Relaxed surfaces of PtMg3 (P63/mmc)

Miller indices refer to the conventional cell with roughly a = 4.6 Å, c = 8.2 Å. A slab's termination, or an adsorbate's site, needn't be the most stable one. Unless it was free, the lattice is the bulk crystal's, which may come from another functional.

A (0001) slab (24 Mg and 8 Pt atoms), relaxed in r2SCAN:
32
Lattice="4.594 0 0 0 7.9571 0 0 0 29.6048" pbc="T T F"
Mg 2.295 1.994 7.137
Mg 4.592 4.873 7.272
Mg 4.592 7.918 8.034
Pt 4.592 2.57 8.543
Pt 2.295 6.522 8.702
Mg 2.295 3.936 9.253
Mg 2.295 1.039 9.948
Mg 4.592 5.666 10.004
Mg 4.592 2.742 11.216
Mg 2.295 6.492 11.413
Mg 4.592 7.95 12.6
Pt 2.295 1.303 12.713
Pt 4.592 5.295 12.684
Mg 2.295 3.949 12.889
Mg 4.592 2.527 14.109
Mg 2.295 6.749 14.225
Mg 4.592 5.188 15.357
Mg 2.295 1.453 15.472
Mg 4.592 0.031 16.693
Pt 4.592 2.677 16.868
Pt 2.295 6.642 16.898
Mg 2.295 3.987 16.982
Mg 4.592 5.445 18.169
Mg 2.295 1.238 18.366
Mg 4.592 2.941 19.634
Mg 2.295 6.271 19.578
Mg 4.592 0.044 20.329
Pt 4.592 5.415 20.88
Pt 2.295 1.41 21.039
Mg 2.295 4.019 21.548
Mg 2.295 7.064 22.31
Mg 4.592 1.986 22.445

A (10-10) slab (18 Mg and 6 Pt atoms), relaxed in r2SCAN:
24
Lattice="4.594 0 0 0 8.2811 0 0 0 26.2556" pbc="T T F"
Mg 0 2.07 7.249
Mg 2.297 4.71 8.393
Mg 2.297 7.712 8.393
Pt 2.297 2.07 8.645
Pt 0 6.211 9.689
Mg 0 0.637 9.836
Mg 0 3.503 9.836
Mg 2.297 6.211 11.024
Mg 2.297 2.07 11.222
Mg 0 4.785 12.45
Mg 0 7.636 12.45
Pt 0 2.07 12.575
Pt 2.297 6.211 13.68
Mg 2.297 0.645 13.806
Mg 2.297 3.496 13.806
Mg 0 6.211 15.033
Mg 0 2.07 15.232
Mg 2.297 4.778 16.42
Mg 2.297 7.644 16.42
Pt 2.297 2.07 16.566
Pt 0 6.211 17.611
Mg 0 0.569 17.863
Mg 0 3.571 17.863
Mg 2.297 6.211 19.007

A (10-11) slab (18 Mg and 6 Pt atoms), relaxed in r2SCAN:
24
Lattice="4.594 0 0 2.297 9.1873 0 0 0 24.4362" pbc="T T F"
Mg 4.589 1.98 7.5
Mg 4.585 8.994 7.549
Mg 2.296 6.075 7.859
Pt 4.594 4.429 8.588
Pt 2.286 8.735 8.858
Mg 2.296 3.534 9.398
Mg 4.594 6.89 9.507
Mg 4.595 1.902 10.361
Mg 2.297 0.239 10.714
Mg 2.297 7.539 11.214
Mg 4.593 4.594 11.306
Pt 2.298 2.678 11.961
Pt 4.593 7.082 12.475
Mg 2.298 5.166 13.13
Mg 4.594 2.221 13.222
Mg 2.297 0.333 13.722
Mg 2.297 7.858 14.075
Mg 2.297 2.87 14.929
Mg 4.595 6.226 15.038
Pt 4.605 1.025 15.578
Pt 2.297 5.331 15.848
Mg 4.595 3.685 16.577
Mg 2.306 0.766 16.887
Mg 2.302 7.78 16.936

A (11-20) slab (30 Mg and 10 Pt atoms), relaxed in r2SCAN with the first 8 atoms held:
40
Lattice="7.9571 0 0 0 8.2811 0 0 0 23.5081" pbc="T T F"
Mg 5.305 0.639 11.754
Mg 0 2.07 11.754
Pt 2.652 2.07 11.754
Mg 5.305 3.502 11.754
Mg 2.652 4.779 11.754
Mg 0 6.211 11.754
Pt 5.305 6.211 11.754
Mg 2.652 7.642 11.754
Mg 0.226 2.07 7.049
Mg 7.731 6.211 7.049
Mg 5.306 0.595 7.138
Mg 5.306 3.545 7.138
Mg 2.651 4.736 7.138
Mg 2.651 7.686 7.138
Pt 2.829 2.07 7.388
Pt 5.128 6.211 7.388
Pt 6.716 2.07 9.333
Pt 1.241 6.211 9.333
Mg 1.348 0.648 9.46
Mg 4.071 2.07 9.55
Mg 1.348 3.493 9.46
Mg 6.61 4.788 9.46
Mg 3.886 6.211 9.55
Mg 6.61 7.634 9.46
Mg 1.348 0.648 14.049
Mg 4.071 2.07 13.958
Mg 1.348 3.493 14.049
Mg 6.61 4.788 14.049
Mg 3.886 6.211 13.958
Mg 6.61 7.634 14.049
Pt 6.716 2.07 14.175
Pt 1.241 6.211 14.175
Pt 2.829 2.07 16.12
Pt 5.128 6.211 16.12
Mg 5.306 0.595 16.37
Mg 5.306 3.545 16.37
Mg 2.651 4.736 16.37
Mg 2.651 7.686 16.37
Mg 0.226 2.07 16.459
Mg 7.731 6.211 16.459
